Relaxed crystal structures

Sc2TiGeN2 (P63/mmc), relaxed in r2SCAN:
{"group": "P6_3/mmc", "cell": {"a": 3.148, "c": 18.372}, "sites": [["Ti", "2a", 0, 0, 0], ["Sc", "4f", "1/3", "2/3", 0.1299], ["Ge", "2b", 0, 0, 0.25], ["N", "4f", "1/3", "2/3", 0.5656]]}
